Relaxed point defects in Ag2CdSiS4 (P21)

Each is one defect in a periodic cell, named by the atoms that it adds and removes. Nearby atoms may have rearranged, and its site needn't be the most stable one. Unless it was free, the lattice is the bulk crystal's, which may come from another functional.

One S vacancy (Ag12Cd6S23Si6, charge +2), relaxed in r2SCAN:
47
Lattice="6.803 -6.5796 -0.0002 -0.028 -6.5796 7.9861 -6.7749 -6.5796 -7.9859" pbc="T T T"
S -0.75 -10.629 -5.995
S -5.604 -7.706 -6.009
Ag -1.051 -13.154 -5.611
S -4.5 -10.494 -4.289
S 2.177 -10.522 -4.263
Ag -2.081 -9.686 -4.05
Ag -4.648 -6.431 -4.008
S -2.214 -7.228 -3.732
S -2.327 -13.891 -3.588
Ag -5.821 -9.845 -2.239
Ag 0.946 -9.834 -2.186
S 0.771 -13.898 -2.045
Si -1.213 -13.141 -1.971
S -1.27 -11.029 -2.028
Si -1.238 -6.553 -1.996
S -1.214 -4.413 -2.01
S 0.767 -7.32 -1.916
S -2.301 -7.236 -0.24
S -2.093 -13.789 -0.088
Cd 2.035 -12.986 -0.088
Cd -2.207 -9.791 -0.054
S 4.56 -7.282 -0.01
Cd 2.064 -6.413 0.046
Cd -2.135 -16.318 0.091
Cd -4.517 -13.084 0.068
S -4.668 -10.534 0.117
S 2.21 -10.433 0.113
Cd 4.697 -9.909 0.07
S 2.197 -3.886 0.141
Ag -0.703 -6.495 1.506
S -0.703 -10.558 1.837
S 1.337 -14.307 1.94
Si 1.212 -16.425 1.958
Si 1.284 -9.807 1.969
S -0.728 -4.068 2.033
Si 1.259 -3.243 1.993
S 1.354 -7.686 2.134
Ag -0.943 -13.112 2.195
S 2.286 -10.574 3.665
Ag -2.238 -10.452 3.711
Ag 4.673 -9.698 3.83
Ag 1.44 -12.843 3.961
Ag 2.124 -6.326 4.193
Ag 1.081 -9.938 5.778
S 5.467 -11.059 6.003
S 0.734 -7.36 6.084
Si 5.845 -12.948 6.666

One S vacancy (Ag12Cd6S23Si6, charge -2), relaxed in r2SCAN:
47
Lattice="6.803 -6.5796 -0.0002 -0.028 -6.5796 7.9861 -6.7749 -6.5796 -7.9859" pbc="T T T"
S -5.475 -7.731 -5.955
Ag -0.996 -13.162 -5.861
S -0.768 -10.57 -5.849
S -4.615 -10.595 -4.378
S 2.354 -10.513 -4.266
Ag -2.253 -9.652 -3.95
Ag -4.666 -6.394 -3.88
S -2.18 -13.917 -3.707
S -2.318 -7.235 -3.357
Ag -5.815 -9.856 -2.287
Ag 1.129 -9.936 -2.091
Si -1.246 -13.178 -1.969
S -1.242 -11.05 -2.003
S 0.768 -13.904 -1.931
S 0.699 -7.412 -1.863
Si -1.303 -6.555 -1.564
Cd -1.316 -3.96 -1.168
S 4.717 -7.183 -0.186
S -2.186 -13.764 -0.116
Cd 2.291 -6.525 -0.097
Cd -4.706 -13.15 -0.029
Cd 2.177 -13.096 0.044
Cd -2.139 -16.342 0.144
S 2.326 -10.569 0.147
Cd -2.187 -10.103 0.13
S -2.277 -7.573 0.116
S 2.19 -3.903 0.076
S -4.738 -10.549 0.185
S -0.813 -3.937 1.602
Si 1.266 -9.892 1.884
S 1.162 -7.755 1.857
Si 1.184 -3.287 1.872
Si 1.219 -16.418 2.053
S 1.194 -14.297 2.057
S -0.749 -10.609 2.125
Ag -1.084 -6.424 2.182
Ag -0.799 -12.994 2.896
Ag 4.702 -9.83 3.628
S 2.231 -10.499 3.665
Ag 2.254 -6.523 3.759
Ag 1.971 -12.947 4.235
S 4.482 -13.596 4.298
Ag -2.104 -9.619 4.355
Ag 0.524 -9.43 5.2
S 0.768 -6.933 5.868
Si 5.504 -12.929 6.022
S 5.416 -10.793 5.969

One S vacancy (Ag12Cd6S23Si6, charge +1, atomic moments summing to 0.6 μB), relaxed in r2SCAN:
47
Lattice="6.803 -6.5796 -0.0002 -0.028 -6.5796 7.9861 -6.7749 -6.5796 -7.9859" pbc="T T T"
Ag -1.017 -13.065 -6.032
S -0.79 -10.504 -5.962
S -5.565 -7.731 -5.983
S 2.165 -10.534 -4.252
S -4.563 -10.527 -4.229
Ag -2.183 -9.695 -3.993
Ag -4.638 -6.444 -3.989
S -2.201 -13.772 -3.765
S -2.194 -7.217 -3.766
Ag -6.023 -9.899 -2.225
Ag 1.016 -9.824 -2.13
S 0.785 -13.919 -2.05
Si -1.191 -13.121 -2.042
S -1.221 -11.003 -2.028
Si -1.237 -6.564 -2.01
S -1.212 -4.432 -2.004
S 0.763 -7.317 -1.899
S -2.312 -7.26 -0.267
S -2.075 -13.769 -0.154
S 4.432 -7.408 -0.188
Cd 2.02 -13.003 -0.088
Cd -2.097 -16.305 -0.022
Cd -4.533 -13.154 -0.012
Cd -2.225 -9.82 -0.045
S -4.674 -10.555 0.133
S 2.212 -10.47 0.149
Cd 4.716 -9.905 0.079
Cd 2.094 -6.422 0.075
S 2.204 -3.898 0.185
Ag -0.735 -6.483 1.483
S -0.713 -10.578 1.851
Si 1.214 -16.426 1.964
S 1.413 -14.308 1.975
Si 1.273 -9.811 1.991
Si 1.251 -3.268 2.023
S 1.296 -7.694 2.148
S -0.749 -4.07 2.061
Ag -0.884 -13.145 2.152
S 2.283 -10.554 3.689
Ag -2.247 -10.454 3.728
Ag 4.686 -9.631 3.897
Ag 1.452 -12.823 3.992
Ag 2.159 -6.392 4.238
Ag 1.065 -9.877 5.819
S 5.343 -11.14 5.993
S 0.723 -7.354 6.071
Si 6.064 -12.786 7.128

One S vacancy (Ag12Cd6S23Si6, charge -1, atomic moments summing to 0.6 μB), relaxed in r2SCAN:
47
Lattice="6.803 -6.5796 -0.0002 -0.028 -6.5796 7.9861 -6.7749 -6.5796 -7.9859" pbc="T T T"
S -5.491 -7.729 -5.978
Ag -1.013 -13.156 -5.907
S -0.769 -10.564 -5.868
S -4.612 -10.577 -4.354
S 2.32 -10.503 -4.237
Ag -2.243 -9.624 -3.959
Ag -4.732 -6.381 -3.923
S -2.192 -13.866 -3.716
S -2.326 -7.161 -3.432
Ag -5.874 -9.847 -2.295
Ag 1.062 -9.837 -2.101
S 0.756 -13.9 -1.959
Si -1.25 -13.146 -1.975
S -1.263 -11.012 -1.987
S 0.707 -7.282 -1.869
Si -1.305 -6.51 -1.673
Cd -1.389 -3.88 -1.004
S 4.691 -7.328 -0.186
S -2.166 -13.771 -0.122
Cd -4.664 -13.128 -0.026
Cd 2.127 -13.058 0.003
Cd 2.299 -6.522 -0.019
Cd -2.125 -16.344 0.105
S 2.293 -10.533 0.129
Cd -2.176 -9.99 0.134
S -2.262 -7.425 0.056
S 2.191 -3.915 0.082
S -4.71 -10.535 0.181
S -0.814 -3.944 1.653
Si 1.276 -9.876 1.901
S 1.153 -7.747 1.901
Si 1.2 -3.283 1.886
Si 1.223 -16.425 2.045
S 1.251 -14.302 2.03
S -0.746 -10.614 2.124
Ag -1.092 -6.419 2.239
Ag -0.766 -13.051 2.788
S 2.262 -10.53 3.66
Ag 4.736 -9.761 3.705
Ag 2.21 -6.496 3.835
Ag 2.039 -12.981 4.182
S 4.505 -13.771 4.317
Ag -2.047 -9.758 4.298
Ag 0.61 -9.548 5.275
S 0.757 -7.099 5.916
Si 5.503 -13.046 6.041
S 5.41 -10.915 5.967

One Ag vacancy (Ag11Cd6S24Si6, charge -1), relaxed in r2SCAN:
47
Lattice="6.803 -6.5796 -0.0002 -0.028 -6.5796 7.9861 -6.7749 -6.5796 -7.9859" pbc="T T T"
S -0.731 -10.621 -5.984
S -5.488 -7.71 -6.021
Ag -0.941 -13.136 -5.752
S 2.311 -10.51 -4.357
S -4.477 -10.535 -4.349
Ag -2.053 -9.643 -4.022
Ag -4.607 -6.405 -3.939
S -2.246 -13.818 -3.713
S -2.218 -7.211 -3.665
Ag -5.78 -9.838 -2.3
Ag 0.979 -9.843 -2.328
S 0.767 -13.878 -2.02
Si -1.246 -13.144 -1.979
S -1.268 -11.014 -1.987
S 0.747 -7.308 -1.971
Si -1.276 -6.577 -1.941
S -1.249 -4.437 -1.928
S -2.159 -13.782 -0.148
Cd -4.615 -13.053 -0.065
S -2.184 -7.228 -0.059
S 4.63 -7.23 -0.12
Cd 2.093 -13.119 0.026
Cd 2.142 -6.493 -0.048
Cd -2.111 -16.323 0.066
S -4.619 -10.473 0.113
S 2.16 -10.518 0.101
Cd -2.091 -9.818 0.107
Cd 4.633 -9.808 0.073
S 2.191 -3.92 0.106
Si 1.211 -9.867 1.949
Si 1.256 -3.254 1.947
Si 1.224 -16.371 1.95
S 1.012 -14.281 1.968
S -0.715 -10.727 2.001
S 1.264 -7.732 1.983
S -0.743 -4.013 2.019
Ag -1.011 -6.576 2.282
S 2.278 -10.569 3.638
Ag 2.034 -13.058 3.946
Ag -2.046 -9.755 3.92
Ag 4.673 -9.712 3.988
Ag 2.095 -6.414 4.04
S 4.49 -13.855 4.339
Ag 0.965 -9.874 5.662
Si 5.535 -13.146 6.022
S 5.544 -11.019 6.025
S 0.733 -7.327 5.995

One Cd vacancy (Ag12Cd5S24Si6, charge -2), relaxed in r2SCAN:
47
Lattice="6.803 -6.5796 -0.0002 -0.028 -6.5796 7.9861 -6.7749 -6.5796 -7.9859" pbc="T T T"
S -0.729 -10.608 -5.952
S -5.489 -7.721 -5.973
Ag -0.954 -13.153 -5.709
S 2.258 -10.567 -4.301
S -4.539 -10.521 -4.29
Ag -2.102 -9.643 -4.017
Ag -4.748 -6.456 -3.764
S -2.252 -13.836 -3.651
S -2.215 -7.177 -3.709
Ag 1.012 -9.879 -2.17
Ag -5.821 -9.664 -2.249
S 0.811 -7.277 -2.074
S -1.303 -11.021 -1.994
Si -1.168 -13.16 -1.949
Si -1.224 -6.583 -1.93
S -1.205 -4.434 -1.942
S 0.803 -13.796 -1.763
S -2.247 -7.219 -0.189
S -2.185 -13.818 -0.124
S 4.632 -7.243 -0.125
Cd -4.643 -13.102 -0.039
Cd -2.166 -9.742 0.026
Cd 2.122 -6.552 -0.045
Cd -2.103 -16.362 0.069
S -4.633 -10.584 0.135
S 2.135 -10.538 0.117
Cd 4.55 -9.869 0.058
S 2.19 -3.947 0.141
S 1.39 -14.337 1.678
Si 1.247 -9.825 1.893
Si 1.254 -16.385 1.97
S -0.771 -10.569 1.994
S 1.205 -7.683 2.019
S -0.764 -4.015 2.001
Si 1.236 -3.264 1.968
Ag -1.163 -6.601 2.09
Ag -0.732 -13.158 2.32
S 2.267 -10.552 3.615
Ag 1.973 -13.062 3.757
Ag -2.15 -9.726 3.982
Ag 4.672 -9.721 3.983
Ag 2.12 -6.407 4.056
S 4.495 -13.812 4.312
Ag 0.98 -9.858 5.639
Si 5.526 -13.146 6.016
S 5.561 -11.018 6.022
S 0.725 -7.33 5.995

One Cd vacancy (Ag12Cd5S24Si6, charge -1, atomic moments summing to 0.8 μB), relaxed in r2SCAN:
47
Lattice="6.803 -6.5796 -0.0002 -0.028 -6.5796 7.9861 -6.7749 -6.5796 -7.9859" pbc="T T T"
S -0.745 -10.615 -5.954
S -5.475 -7.706 -5.962
Ag -0.956 -13.155 -5.756
S 2.245 -10.558 -4.309
S -4.542 -10.519 -4.281
Ag -2.123 -9.658 -4.03
Ag -4.727 -6.432 -3.766
S -2.222 -13.84 -3.679
S -2.215 -7.197 -3.683
Ag -5.85 -9.716 -2.256
Ag 1.049 -9.86 -2.15
S 0.822 -7.274 -2.066
Si -1.168 -13.163 -1.957
S -1.254 -11.026 -2.016
Si -1.213 -6.577 -1.907
S -1.21 -4.434 -1.946
S 0.815 -13.841 -1.796
S -2.236 -7.22 -0.171
S -2.168 -13.805 -0.13
S 4.63 -7.256 -0.134
Cd -4.637 -13.096 -0.047
Cd -2.163 -9.75 -0.003
Cd 2.129 -6.54 -0.03
Cd -2.121 -16.352 0.071
S -4.639 -10.562 0.13
S 2.123 -10.566 0.128
Cd 4.539 -9.88 0.058
S 2.182 -3.937 0.144
S 1.347 -14.32 1.687
Si 1.234 -9.833 1.897
Si 1.227 -16.387 1.954
S -0.796 -10.566 1.996
S 1.201 -7.69 2.03
S -0.767 -4.002 2.009
Si 1.233 -3.256 1.97
Ag -1.137 -6.591 2.094
Ag -0.726 -13.111 2.388
S 2.244 -10.559 3.622
Ag 2.023 -13.083 3.788
Ag -2.166 -9.724 3.977
Ag 4.635 -9.737 3.978
Ag 2.155 -6.414 4.04
S 4.514 -13.818 4.292
Ag 0.971 -9.84 5.655
Si 5.526 -13.144 6.016
S 5.535 -11.017 6.025
S 0.732 -7.312 5.977

One Si vacancy (Ag12Cd6S24Si5, charge -4), relaxed in r2SCAN:
47
Lattice="6.803 -6.5796 -0.0002 -0.028 -6.5796 7.9861 -6.7749 -6.5796 -7.9859" pbc="T T T"
S -0.653 -10.835 -6.114
S -5.661 -7.767 -6.133
Ag -1.151 -13.338 -5.602
Ag -1.883 -9.494 -4.564
Ag -4.154 -6.449 -4.567
S 2.316 -10.575 -4.456
S -4.495 -10.547 -4.406
S -2.349 -13.903 -3.524
S -2.539 -7.645 -3.269
Ag 0.969 -9.86 -2.357
Ag -5.623 -9.605 -2.352
S 0.798 -13.711 -2.081
S 0.753 -7.43 -2.11
S -1.343 -11.031 -2.002
S -1.304 -4.483 -2.03
Si -1.226 -13.128 -1.889
Cd 2.096 -6.643 -0.309
Cd 4.673 -9.803 -0.141
S 4.66 -7.156 -0.093
S -2.134 -13.803 -0.043
Cd 2.302 -13.253 -0.024
Cd -4.562 -13.033 -0.023
S -4.568 -10.484 0.046
Cd -1.999 -9.66 0.04
Cd -2.2 -16.354 0.119
S 2.178 -10.609 0.145
S 2.163 -3.985 0.085
S -2.148 -7.248 0.208
S 0.922 -14.358 1.845
Si 1.243 -16.425 1.866
S 1.4 -7.789 1.913
Si 1.202 -3.321 1.901
Si 1.272 -9.922 1.959
S -0.793 -4.039 1.952
S -0.723 -10.635 2.073
Ag -0.915 -6.691 2.291
Ag -1.146 -12.653 3.523
S 2.284 -10.589 3.689
Ag 1.854 -13.077 3.922
Ag 1.98 -6.393 3.948
Ag 4.707 -9.782 3.955
S 4.525 -13.577 4.375
Ag -2.28 -9.464 4.365
Ag 0.712 -9.795 5.539
S 0.776 -7.242 6.016
Si 5.589 -13.023 6.085
S 5.691 -10.892 6.092

One Si vacancy (Ag12Cd6S24Si5, charge -3, atomic moments summing to 0.7 μB), relaxed in r2SCAN:
47
Lattice="6.803 -6.5796 -0.0002 -0.028 -6.5796 7.9861 -6.7749 -6.5796 -7.9859" pbc="T T T"
S -5.578 -7.742 -6.008
S -0.728 -10.672 -5.949
Ag -1.081 -13.221 -5.757
S -4.54 -10.517 -4.255
S 2.296 -10.518 -4.33
Ag -4.405 -6.406 -4.212
Ag -2.077 -9.725 -3.977
S -2.259 -13.85 -3.613
S -2.258 -7.347 -3.631
Ag 1.005 -9.808 -2.213
Ag -5.749 -9.725 -2.16
S 0.717 -7.381 -2.143
S 0.824 -13.779 -2.025
S -1.243 -4.622 -2.038
Si -1.192 -13.127 -1.932
S -1.277 -11.024 -1.891
Cd 2.009 -6.611 -0.274
Cd 4.764 -9.842 -0.222
S -2.141 -13.836 -0.099
S 4.623 -7.206 -0.134
Cd 2.311 -13.15 0.004
Cd -4.612 -13.088 -0.002
S -2.151 -7.224 -0.05
Cd -2.173 -16.406 0.129
S -4.619 -10.534 0.149
S 2.204 -10.532 0.124
Cd -2.103 -9.633 0.153
S 2.185 -3.984 0.178
S 1.112 -14.311 1.945
Si 1.26 -9.861 1.932
S 1.295 -7.727 1.939
Si 1.222 -16.412 1.971
S -0.768 -4.003 1.966
Si 1.234 -3.306 1.976
S -0.74 -10.59 2.058
Ag -1.099 -6.623 2.109
Ag -1.183 -13.098 2.386
S 2.288 -10.542 3.645
Ag 4.694 -9.743 3.929
Ag 2.102 -6.419 3.964
Ag 2.075 -13.037 4.068
S 4.578 -13.691 4.311
Ag -2.139 -9.59 4.326
Ag 0.613 -9.749 5.402
S 0.777 -7.257 6.006
Si 5.569 -13.081 6.054
S 5.576 -10.948 6.055

One interstitial S atom (Ag12Cd6S25Si6, charge -2), loosely relaxed in r2SCAN:
49
Lattice="6.803 -6.5796 -0.0002 -0.028 -6.5796 7.9861 -6.7749 -6.5796 -7.9859" pbc="T T T"
S -0.078 -11.59 -6.748
S -5.402 -7.87 -5.942
Ag -0.977 -12.794 -4.983
S 2.265 -10.758 -4.454
S -4.478 -10.637 -4.241
Ag -2.105 -9.724 -3.991
Ag 1.805 -13.128 -3.774
S -2.449 -7.097 -3.533
S -2.373 -13.927 -3.445
Ag 0.69 -9.765 -2.817
Ag -5.857 -9.889 -2.267
S 0.729 -7.304 -2.137
Si -1.251 -6.441 -1.976
S -1.077 -4.314 -2.023
S -1.32 -10.96 -1.867
S 0.576 -13.906 -1.731
Si -1.415 -13.091 -1.747
Cd 2.182 -6.612 -0.193
S -4.495 -10.305 -0.087
S 4.624 -7.296 -0.111
S -2.067 -6.966 -0.091
S -2.443 -13.708 -0.023
Cd -4.918 -12.871 0.039
Cd 4.693 -9.849 0.029
Cd -2.119 -9.502 0.145
Cd 1.998 -13.046 0.172
S 2.168 -10.485 0.157
S 2.335 -4.053 0.211
Cd -1.965 -16.437 0.36
Si 1.243 -16.433 1.828
S 1.271 -7.684 1.924
S 2.47 -14.559 2.033
Si 1.279 -9.803 1.996
S -0.694 -4.078 1.986
Si 1.328 -3.347 2.008
S -0.758 -10.458 2.083
S -0.601 -15.305 2.242
Ag -0.921 -12.87 2.316
Ag -1.01 -6.595 2.38
S 2.291 -10.479 3.713
Ag 1.832 -12.931 3.775
Ag 4.792 -9.77 3.926
Ag 2.003 -6.486 4.039
Ag -2.352 -9.67 4.089
S 4.456 -13.761 4.394
Ag 1.227 -9.842 5.951
S 0.707 -7.32 6.029
Si 5.519 -13.131 6.072
S 5.429 -10.992 6.067

One interstitial S atom (Ag12Cd6S25Si6, charge -1, atomic moments summing to 0.8 μB), relaxed in r2SCAN:
49
Lattice="6.803 -6.5796 -0.0002 -0.028 -6.5796 7.9861 -6.7749 -6.5796 -7.9859" pbc="T T T"
S -0.138 -11.558 -6.713
S -5.419 -7.823 -5.942
S -0.649 -8.879 -5.756
Ag -0.934 -12.942 -5.003
S 2.269 -10.741 -4.434
S -4.496 -10.602 -4.253
Ag -2.146 -9.724 -3.884
Ag -4.929 -6.543 -3.756
S -2.377 -7.081 -3.589
S -2.401 -13.905 -3.407
Ag 0.745 -9.725 -2.766
Ag -5.839 -9.917 -2.236
S 0.752 -7.273 -2.116
Si -1.228 -6.429 -1.976
S -1.105 -4.304 -2.013
S -1.26 -10.961 -1.856
S 0.603 -13.934 -1.764
Si -1.374 -13.088 -1.749
S 4.618 -7.271 -0.112
S -2.087 -7.015 -0.122
Cd 2.171 -6.596 -0.141
S -2.378 -13.686 0.011
Cd -4.891 -12.887 0.034
S -4.481 -10.338 -0.036
Cd 4.68 -9.823 0.035
Cd 2.062 -13.013 0.073
Cd -2.037 -16.409 0.242
S 2.165 -10.464 0.162
Cd -2.075 -9.558 0.16
S 2.287 -4.023 0.196
Si 1.249 -16.457 1.849
S 1.231 -7.698 1.941
S 2.349 -14.516 2.007
Si 1.27 -9.818 2.012
S -0.713 -4.056 1.99
Si 1.301 -3.318 1.997
S -0.75 -10.537 2.105
Ag -0.835 -13.005 2.316
Ag -1.033 -6.581 2.35
S 2.294 -10.47 3.73
Ag 1.86 -12.924 3.781
Ag 4.784 -9.72 3.91
Ag 1.981 -6.455 4.023
Ag -2.341 -9.653 4.068
S 4.442 -13.756 4.374
Ag 1.188 -9.808 5.923
S 5.43 -10.981 6.04
S 0.696 -7.291 6.03
Si 5.499 -13.122 6.064

One interstitial Ag atom (Ag13Cd6S24Si6, charge +1), loosely relaxed in r2SCAN:
49
Lattice="6.803 -6.5796 -0.0002 -0.028 -6.5796 7.9861 -6.7749 -6.5796 -7.9859" pbc="T T T"
S -0.726 -10.602 -6.078
Ag -0.962 -13.18 -5.862
S -5.412 -7.695 -5.93
S -4.523 -10.592 -4.361
Ag -3.084 -5.482 -4.381
S 2.203 -10.25 -4.332
Ag -2.14 -9.917 -4.095
Ag 1.03 -12.489 -3.926
S -2.219 -13.816 -3.701
S -2.008 -7.461 -3.632
Ag -5.783 -9.881 -2.336
Ag 0.962 -9.854 -2.076
S 0.748 -13.943 -1.952
S -1.263 -11.048 -1.975
S -1.229 -4.499 -1.978
Si -1.254 -13.18 -1.937
S 0.931 -7.314 -1.941
Si -1.072 -6.622 -1.929
S -2.259 -13.819 -0.138
Cd 2.268 -13.06 -0.134
S -2.075 -7.241 -0.112
S 4.674 -7.239 -0.14
Cd -2.209 -16.381 0
Cd -4.745 -13.076 -0.047
Cd -2.149 -9.784 0.021
Cd 4.73 -9.796 0.047
Cd 2.226 -6.456 0.035
S -4.624 -10.504 0.058
S 2.258 -10.516 0.096
S 2.125 -3.902 0.09
Si 1.205 -16.344 1.826
S 1.263 -14.236 1.859
S -0.711 -10.635 1.915
Si 1.295 -9.865 1.927
S 1.275 -7.749 1.974
S -0.761 -3.997 2.032
Si 1.232 -3.236 1.955
Ag -1.018 -13.196 2.076
Ag -0.962 -6.539 2.267
S 2.284 -10.588 3.633
Ag 2.08 -13.048 3.968
Ag 4.658 -9.697 3.989
Ag -1.589 -9.567 3.982
Ag 2.128 -6.467 4.015
S 4.514 -13.834 4.312
Ag 0.983 -9.86 5.668
Si 5.556 -13.125 5.997
S 5.542 -11.007 6.002
S 0.74 -7.325 5.958

One interstitial Cd atom (Ag12Cd7S24Si6, charge +2), loosely relaxed in r2SCAN:
49
Lattice="6.803 -6.5796 -0.0002 -0.028 -6.5796 7.9861 -6.7749 -6.5796 -7.9859" pbc="T T T"
S -5.568 -7.789 -6.101
S -0.77 -10.591 -6.001
Ag -0.99 -13.141 -5.758
S 2.31 -10.703 -4.515
S -4.484 -10.603 -4.425
Ag -2.138 -9.734 -4.018
Ag -4.778 -6.562 -4.012
S -2.269 -7.242 -3.757
S -2.284 -13.862 -3.715
Ag -5.889 -9.925 -2.489
Ag 1.132 -9.938 -2.436
Si -1.217 -13.168 -2.051
S -1.147 -11.052 -2.051
S 0.776 -7.403 -2.129
S 0.744 -13.996 -2.024
Si -1.228 -6.671 -1.971
S -1.237 -4.544 -1.794
S -2.246 -13.886 -0.23
Cd 2.192 -13.108 -0.166
S -2.191 -7.399 -0.194
S 4.664 -7.198 -0.179
Cd 2.165 -6.564 -0.188
Cd -4.759 -13.104 -0.107
S 2.24 -10.545 -0.061
Cd -2.305 -9.943 -0.136
Cd -2.148 -16.499 -0.018
S -4.761 -10.549 -0.036
S 2.182 -4.013 0.047
Cd 4.657 -9.696 0.175
Si 1.282 -9.887 1.746
Si 1.208 -16.49 1.849
S -0.753 -10.653 1.796
S 1.24 -7.784 1.812
S 1.285 -14.33 1.914
Si 1.239 -3.329 1.882
Cd -1.055 -13.317 1.991
S -0.737 -4.144 1.955
Ag -1.021 -6.671 2.133
S 2.325 -10.549 3.48
Ag 2.094 -6.483 3.831
Ag 4.823 -9.683 3.873
Ag 2.285 -13.053 3.981
Ag -0.023 -11.491 4.075
S 4.578 -13.933 4.227
Ag -2.376 -9.791 4.329
Ag 1.248 -9.724 5.816
Si 5.555 -13.176 5.939
S 5.466 -11.062 5.91
S 0.765 -7.281 5.853

One interstitial Cd atom (Ag12Cd7S24Si6, charge +1, atomic moments summing to 0.6 μB), loosely relaxed in r2SCAN:
49
Lattice="6.803 -6.5796 -0.0002 -0.028 -6.5796 7.9861 -6.7749 -6.5796 -7.9859" pbc="T T T"
S -0.746 -10.601 -6.143
S -5.422 -7.735 -6.112
Ag -0.845 -13.124 -5.844
S -4.393 -10.565 -4.48
S 2.28 -10.484 -4.454
Ag -1.934 -9.655 -4.199
Ag -4.706 -6.327 -4.111
S -2.231 -13.788 -3.846
S -2.721 -7.626 -2.951
Ag -5.759 -9.853 -2.507
Ag 0.985 -9.798 -2.403
S 0.77 -13.916 -2.117
Si -1.216 -13.154 -2.113
S -1.229 -11.028 -2.065
S 0.665 -7.278 -2.144
S -1.367 -4.549 -1.904
Si -1.345 -6.672 -1.668
S -2.238 -13.924 -0.356
Cd -2.21 -16.514 -0.175
Cd 2.206 -13.121 -0.182
Cd -4.647 -13.048 -0.154
S 4.663 -7.2 -0.166
Cd 2.143 -6.568 -0.214
Cd -2.211 -9.752 -0.116
S -4.661 -10.493 -0.029
S 2.228 -10.524 -0.023
S 2.115 -3.996 -0.014
Cd 4.682 -9.75 0.1
S -2.092 -7.207 0.278
Si 1.228 -16.408 1.809
S 1.075 -14.283 1.81
S -0.697 -10.663 1.762
Si 1.281 -9.85 1.786
S 1.419 -7.751 1.886
Si 1.28 -3.284 1.866
S -0.73 -3.987 2.03
Cd -1.657 -13.801 2.329
Ag -0.735 -6.48 2.458
Ag 2.538 -13.145 3.527
S 2.236 -10.61 3.551
Ag -2.073 -9.963 3.811
Ag -0.062 -12.047 3.851
Ag 4.581 -9.671 3.968
Ag 2.088 -6.394 4.021
S 4.647 -14.076 4.296
Ag 0.93 -9.898 5.662
S 5.6 -11.095 5.848
S 0.779 -7.389 5.924
Si 5.59 -13.211 5.971

One interstitial Si atom (Ag12Cd6S24Si7, charge +4), loosely relaxed in r2SCAN:
49
Lattice="6.803 -6.5796 -0.0002 -0.028 -6.5796 7.9861 -6.7749 -6.5796 -7.9859" pbc="T T T"
S -5.603 -7.722 -6.005
S -0.721 -10.509 -5.898
Ag -0.972 -13.039 -5.646
S -4.468 -10.565 -4.39
S 2.364 -9.988 -4.216
Ag -2.202 -9.593 -3.962
S -2.127 -7.122 -3.825
S -2.285 -13.89 -3.691
Ag -4.586 -7.202 -3.736
Ag -5.856 -10.011 -2.399
S -1.268 -11.085 -2.093
Ag 0.989 -10.145 -2.074
Si -1.29 -13.208 -1.979
Si -1.261 -6.6 -1.99
S -1.143 -4.482 -1.857
S 0.672 -14.073 -1.836
S 0.752 -7.479 -1.822
Cd 2.227 -12.854 -0.354
S -2.262 -7.359 -0.26
S -2.247 -13.841 -0.139
Cd -4.746 -13.214 -0.096
Cd -2.178 -9.932 -0.076
S 4.596 -7.216 -0.121
Cd -2.172 -16.405 0.078
S -4.644 -10.609 0.125
S 2.315 -10.399 0.081
Cd 4.803 -9.729 0.143
Cd 2.164 -6.423 0.147
S 2.145 -3.896 0.069
S -0.703 -10.678 1.849
Ag -0.974 -6.595 1.799
Si 1.213 -16.436 1.851
S 1.461 -14.232 1.87
Si 1.246 -9.847 1.872
Si 1.23 -3.272 1.936
Ag -0.954 -13.196 1.998
S -0.734 -4.117 2.033
S 1.231 -7.748 2.063
S 2.371 -10.538 3.565
Si 2.531 -14.418 3.744
Ag 4.852 -9.69 3.947
Ag -1.596 -9.902 3.998
S 4.608 -13.975 4.092
Ag 2.159 -6.399 4.057
Ag 1.458 -12.428 4.63
Ag 1.015 -9.817 5.631
S 0.635 -7.336 5.864
S 5.425 -11.047 5.995
Si 5.493 -13.122 6.088

One interstitial Si atom (Ag12Cd6S24Si7, charge +3, atomic moments summing to 0.7 μB), loosely relaxed in r2SCAN:
49
Lattice="6.803 -6.5796 -0.0002 -0.028 -6.5796 7.9861 -6.7749 -6.5796 -7.9859" pbc="T T T"
S -5.603 -7.716 -5.994
S -0.694 -10.502 -5.913
Ag -0.976 -13.029 -5.666
S -4.448 -10.579 -4.409
S 2.466 -10.121 -4.313
Ag -2.177 -9.605 -3.933
S -2.132 -7.125 -3.787
S -2.294 -13.859 -3.699
Ag -4.578 -7.182 -3.736
Ag -5.874 -10.011 -2.444
Ag 1.018 -9.983 -2.226
S -1.207 -11.07 -2.066
Si -1.287 -13.194 -1.988
S 0.664 -14.071 -1.858
Si -1.323 -6.576 -1.918
S -1.222 -4.46 -1.817
S 0.624 -7.439 -1.689
Cd 2.104 -12.822 -0.281
S -2.387 -7.32 -0.219
S 4.584 -7.2 -0.164
S -2.212 -13.843 -0.132
Cd -4.703 -13.203 -0.064
Cd -2.189 -9.881 -0.089
Cd -2.123 -16.422 0.044
S -4.646 -10.611 0.068
S 2.267 -10.361 0.052
Cd 2.149 -6.417 0.139
S 2.173 -3.882 0.07
Cd 4.747 -9.71 0.171
Si 1.261 -16.45 1.834
S -0.702 -10.699 1.799
Ag -1.042 -6.581 1.805
S 1.511 -14.277 1.9
Si 1.238 -9.832 1.874
Si 1.244 -3.265 1.93
S -0.723 -4.096 2.024
Ag -0.883 -13.227 2.061
S 1.199 -7.731 2.062
S 2.342 -10.561 3.545
Si 2.588 -14.489 3.843
Ag 4.798 -9.671 3.916
Ag -1.486 -9.982 3.993
S -2.056 -7.474 4.06
Ag 2.114 -6.423 4.067
Ag 1.435 -12.452 4.652
Ag 1.021 -9.828 5.674
S 5.411 -11.069 5.939
S 0.67 -7.34 5.926
Si 5.5 -13.158 6.019
